Relaxed crystal structures

V3W5Cu2 (P4/mmm), relaxed in r2SCAN:
{"group": "P4/mmm", "cell": {"a": 3.138, "c": 14.537}, "sites": [["V", "1a", 0, 0, 0], ["V", "2g", 0, 0, 0.2022], ["W", "1d", 0.5, 0.5, 0.5], ["W", "2g", 0, 0, 0.3941], ["W", "2h", 0.5, 0.5, 0.1047], ["Cu", "2h", 0.5, 0.5, 0.2971]]}

V3W5Cu2 (P4mm), relaxed in r2SCAN:
{"group": "P4mm", "cell": {"a": 3.114, "c": 14.78}, "sites": [["Cu", "1a", 0, 0, 0], ["Cu", "1b", 0.5, 0.5, 0.0844], ["V", "1a", 0, 0, 0.1773], ["W", "1b", 0.5, 0.5, 0.2769], ["W", "1a", 0, 0, 0.3846], ["V", "1b", 0.5, 0.5, 0.4886], ["W", "1a", 0, 0, 0.5911], ["W", "1b", 0.5, 0.5, 0.6988], ["W", "1a", 0, 0, 0.8078], ["V", "1b", 0.5, 0.5, 0.907]]}

V3W5Cu2 (P4/nmm), relaxed in r2SCAN:
{"group": "P4/nmm", "origin": 2, "cell": {"a": 3.091, "c": 119.123}, "sites": [["W", "2c", 0.25, 0.25, 0.0067], ["V", "2c", 0.75, 0.75, 0.0195], ["W", "2c", 0.25, 0.25, 0.0324], ["W", "2c", 0.75, 0.75, 0.0458], ["V", "2c", 0.25, 0.25, 0.0587], ["W", "2c", 0.75, 0.75, 0.0715], ["V", "2c", 0.25, 0.25, 0.0843], ["W", "2c", 0.75, 0.75, 0.0972], ["W", "2c", 0.25, 0.25, 0.1105], ["V", "2c", 0.75, 0.75, 0.1234], ["W", "2c", 0.25, 0.25, 0.1363], ["W", "2c", 0.75, 0.75, 0.1496], ["V", "2c", 0.25, 0.25, 0.1625], ["W", "2c", 0.75, 0.75, 0.1753], ["V", "2c", 0.25, 0.25, 0.1881], ["W", "2c", 0.75, 0.75, 0.201], ["W", "2c", 0.25, 0.25, 0.2144], ["V", "2c", 0.75, 0.75, 0.2272], ["W", "2c", 0.25, 0.25, 0.2401], ["W", "2c", 0.75, 0.75, 0.2534], ["V", "2c", 0.25, 0.25, 0.2664], ["W", "2c", 0.75, 0.75, 0.2792], ["V", "2c", 0.25, 0.25, 0.292], ["W", "2c", 0.75, 0.75, 0.3049], ["W", "2c", 0.25, 0.25, 0.3182], ["V", "2c", 0.75, 0.75, 0.3311], ["W", "2c", 0.25, 0.25, 0.3439], ["W", "2c", 0.75, 0.75, 0.3573], ["V", "2c", 0.25, 0.25, 0.3701], ["W", "2c", 0.75, 0.75, 0.3831], ["W", "2c", 0.25, 0.25, 0.3965], ["V", "2c", 0.75, 0.75, 0.4089], ["Cu", "2c", 0.25, 0.25, 0.4206], ["Cu", "2c", 0.75, 0.75, 0.4312], ["Cu", "2c", 0.25, 0.25, 0.4417], ["Cu", "2c", 0.75, 0.75, 0.4524], ["Cu", "2c", 0.25, 0.25, 0.4629], ["Cu", "2c", 0.75, 0.75, 0.4736], ["Cu", "2c", 0.25, 0.25, 0.4841], ["Cu", "2c", 0.75, 0.75, 0.4948]]}

V3W5Cu2 (Pbcm), relaxed in r2SCAN:
{"group": "Pbcm", "cell": {"a": 59.392, "b": 4.391, "c": 4.363}, "sites": [["W", "4d", 0.0134, 0, 0.25], ["V", "4d", 0.0392, 0.5, 0.25], ["W", "4d", 0.065, 0, 0.25], ["W", "4d", 0.0917, 0.5, 0.25], ["V", "4d", 0.1175, 0, 0.25], ["W", "4d", 0.1432, 0.5, 0.25], ["V", "4d", 0.1688, 0, 0.25], ["W", "4d", 0.1947, 0.5, 0.25], ["W", "4d", 0.2214, 0, 0.25], ["V", "4d", 0.2472, 0.5, 0.25], ["W", "4d", 0.273, -0.0001, 0.25], ["W", "4d", 0.2998, 0.5001, 0.25], ["V", "4d", 0.3255, -0.0002, 0.25], ["W", "4d", 0.3514, 0.5012, 0.25], ["W", "4d", 0.3783, 0.0022, 0.25], ["V", "4d", 0.4031, 0.5209, 0.25], ["Cu", "4d", 0.4265, 0.0467, 0.25], ["Cu", "4d", 0.4477, 0.5633, 0.25], ["Cu", "4d", 0.4684, 0.0737, 0.25], ["Cu", "4d", 0.4897, 0.5789, 0.25]]}

V3W5Cu2 (P-1), relaxed in r2SCAN:
{"group": "P-1", "cell": {"a": 2.694, "b": 4.36, "c": 97.476, "alpha": 90.34, "beta": 89.72, "gamma": 90.02}, "sites": [["W", "2i", 0.166, 0.2509, 0.0065], ["V", "2i", 0.4954, 0.7526, 0.0196], ["W", "2i", 0.8249, 0.2543, 0.0326], ["W", "2i", 0.1569, 0.7561, 0.0457], ["V", "2i", 0.4863, 0.2578, 0.0587], ["W", "2i", 0.8157, 0.7595, 0.0717], ["W", "2i", 0.1477, 0.2612, 0.0848], ["V", "2i", 0.4771, 0.7629, 0.0978], ["W", "2i", 0.8066, 0.2647, 0.1108], ["W", "2i", 0.1386, 0.7664, 0.1239], ["V", "2i", 0.468, 0.2681, 0.1369], ["W", "2i", 0.7975, 0.7698, 0.1499], ["W", "2i", 0.1296, 0.2716, 0.163], ["V", "2i", 0.459, 0.7733, 0.176], ["W", "2i", 0.7883, 0.275, 0.1891], ["W", "2i", 0.1202, 0.7768, 0.2021], ["V", "2i", 0.4496, 0.2785, 0.2151], ["W", "2i", 0.7787, 0.7802, 0.2282], ["W", "2i", 0.1107, 0.2819, 0.2412], ["V", "2i", 0.4402, 0.7836, 0.2543], ["W", "2i", 0.7696, 0.2854, 0.2673], ["W", "2i", 0.1015, 0.7871, 0.2804], ["V", "2i", 0.4308, 0.2888, 0.2934], ["W", "2i", 0.7607, 0.7906, 0.3064], ["W", "2i", 0.0928, 0.2923, 0.3195], ["V", "2i", 0.4211, 0.7941, 0.3325], ["W", "2i", 0.7508, 0.2958, 0.3455], ["W", "2i", 1.0812, 0.7975, 0.3585], ["V", "2i", 0.4116, 0.2992, 0.3716], ["W", "2i", 0.7387, 0.8009, 0.3847], ["V", "2i", 1.0719, 0.3025, 0.3963], ["V", "2i", 0.3364, 0.8051, 0.4102], ["Cu", "2i", 0.7426, 0.3071, 0.4194], ["Cu", "2i", 0.7777, 0.8287, 0.4354], ["Cu", "2i", 0.2523, 0.3376, 0.4395], ["Cu", "2i", 0.2608, 0.9503, 0.4578], ["Cu", "2i", 0.7544, 0.4631, 0.4594], ["Cu", "2i", 0.7541, 0.0991, 0.479], ["Cu", "2i", 0.2529, 0.6061, 0.4796], ["Cu", "2i", 0.25, 0.2478, 0.4998]]}

VW2 (P-3m1), relaxed in r2SCAN:
{"group": "P-3m1", "cell": {"a": 4.377, "c": 2.713}, "sites": [["V", "1a", 0, 0, 0], ["W", "2d", "1/3", "2/3", 0.3323]]}

V3W5Cu2 (P-3), relaxed in r2SCAN:
{"group": "P-3", "cell": {"a": 4.364, "c": 69.546}, "sites": [["W", "2d", "1/3", "2/3", 0.0066], ["V", "2c", 0, 0, 0.0196], ["W", "2d", "2/3", "1/3", 0.0326], ["W", "2d", "1/3", "2/3", 0.0457], ["V", "2c", 0, 0, 0.0587], ["W", "2d", "2/3", "1/3", 0.0717], ["W", "2d", "1/3", "2/3", 0.0848], ["V", "2c", 0, 0, 0.0978], ["W", "2d", "2/3", "1/3", 0.1108], ["W", "2d", "1/3", "2/3", 0.124], ["V", "2c", 0, 0, 0.137], ["W", "2d", "2/3", "1/3", 0.15], ["W", "2d", "1/3", "2/3", 0.1631], ["V", "2c", 0, 0, 0.1761], ["W", "2d", "2/3", "1/3", 0.1891], ["W", "2d", "1/3", "2/3", 0.2022], ["V", "2c", 0, 0, 0.2152], ["W", "2d", "2/3", "1/3", 0.2282], ["W", "2d", "1/3", "2/3", 0.2413], ["V", "2c", 0, 0, 0.2543], ["W", "2d", "2/3", "1/3", 0.2673], ["W", "2d", "1/3", "2/3", 0.2805], ["V", "2c", 0, 0, 0.2934], ["W", "2d", "2/3", "1/3", 0.3065], ["W", "2d", "1/3", "2/3", 0.3196], ["V", "2c", 0, 0, 0.3326], ["W", "2d", "2/3", "1/3", 0.3456], ["W", "2d", "1/3", "2/3", 0.3587], ["V", "2c", 0, 0, 0.3722], ["W", "2d", "2/3", "1/3", 0.3848], ["V", "2d", "1/3", "2/3", 0.3957], ["V", "2c", 0, 0, 0.4111], ["Cu", "2d", "2/3", "1/3", 0.4234], ["Cu", "2d", "1/3", "2/3", 0.4292], ["Cu", "6g", 0.3331, 0.0122, 0.4553], ["Cu", "6g", 0.6648, -0.0028, 0.4851]]}

V3W5Cu2 (R-3m), relaxed in r2SCAN:
{"group": "R-3m", "cell": {"a": 4.344, "c": 26.74}, "sites": [["V", "3a", 0, 0, 0], ["W", "6c", 0, 0, 0.0962], ["W", "6c", 0, 0, 0.2007], ["Cu", "6c", 0, 0, 0.2983], ["V", "6c", 0, 0, 0.3964], ["W", "3b", 0, 0, 0.5]]}

V3W5Cu2 (P21/m), relaxed in r2SCAN:
{"group": "P2_1/m", "cell": {"a": 2.694, "b": 4.342, "c": 97.944, "beta": 89.72}, "sites": [["W", "2e", 0.1658, 0.25, 0.0065], ["V", "2e", 0.4943, 0.75, 0.0195], ["W", "2e", 0.8227, 0.25, 0.0325], ["W", "2e", 0.1543, 0.75, 0.0455], ["V", "2e", 0.4828, 0.25, 0.0585], ["W", "2e", 0.8112, 0.75, 0.0715], ["W", "2e", 0.1427, 0.25, 0.0845], ["V", "2e", 0.4712, 0.75, 0.0975], ["W", "2e", 0.7997, 0.25, 0.1105], ["W", "2e", 0.1311, 0.75, 0.1236], ["V", "2e", 0.4596, 0.25, 0.1365], ["W", "2e", 0.788, 0.75, 0.1495], ["W", "2e", 0.1196, 0.25, 0.1626], ["V", "2e", 0.4481, 0.75, 0.1755], ["W", "2e", 0.7764, 0.25, 0.1885], ["W", "2e", 0.108, 0.75, 0.2016], ["V", "2e", 0.4365, 0.25, 0.2145], ["W", "2e", 0.7647, 0.75, 0.2275], ["W", "2e", 0.0962, 0.25, 0.2406], ["V", "2e", 0.4248, 0.75, 0.2535], ["W", "2e", 0.7534, 0.25, 0.2665], ["W", "2e", 0.0847, 0.75, 0.2796], ["V", "2e", 0.4131, 0.25, 0.2926], ["W", "2e", 0.742, 0.75, 0.3055], ["W", "2e", 0.0736, 0.25, 0.3186], ["V", "2e", 0.401, 0.75, 0.3316], ["W", "2e", 0.7296, 0.25, 0.3445], ["W", "2e", 0.0596, 0.75, 0.3575], ["V", "2e", 0.389, 0.25, 0.3706], ["W", "2e", 0.7157, 0.75, 0.3836], ["V", "2e", 0.0449, 0.25, 0.3954], ["V", "2e", 0.3224, 0.75, 0.4088], ["Cu", "2e", 0.7291, 0.25, 0.4188], ["Cu", "2e", 0.7806, 0.75, 0.4328], ["Cu", "2e", 0.2463, 0.25, 0.4396], ["Cu", "2e", 0.2645, 0.75, 0.4546], ["Cu", "2e", 0.7517, 0.25, 0.4606], ["Cu", "2e", 0.7566, 0.75, 0.4759], ["Cu", "2e", 0.2514, 0.25, 0.4817], ["Cu", "2e", 0.2517, 0.75, 0.4971]]}

VW2 (Fmmm), relaxed in r2SCAN:
{"group": "Fmmm", "cell": {"a": 3.114, "b": 4.456, "c": 13.007}, "sites": [["V", "4a", 0, 0, 0], ["W", "8i", 0, 0, 0.3363]]}
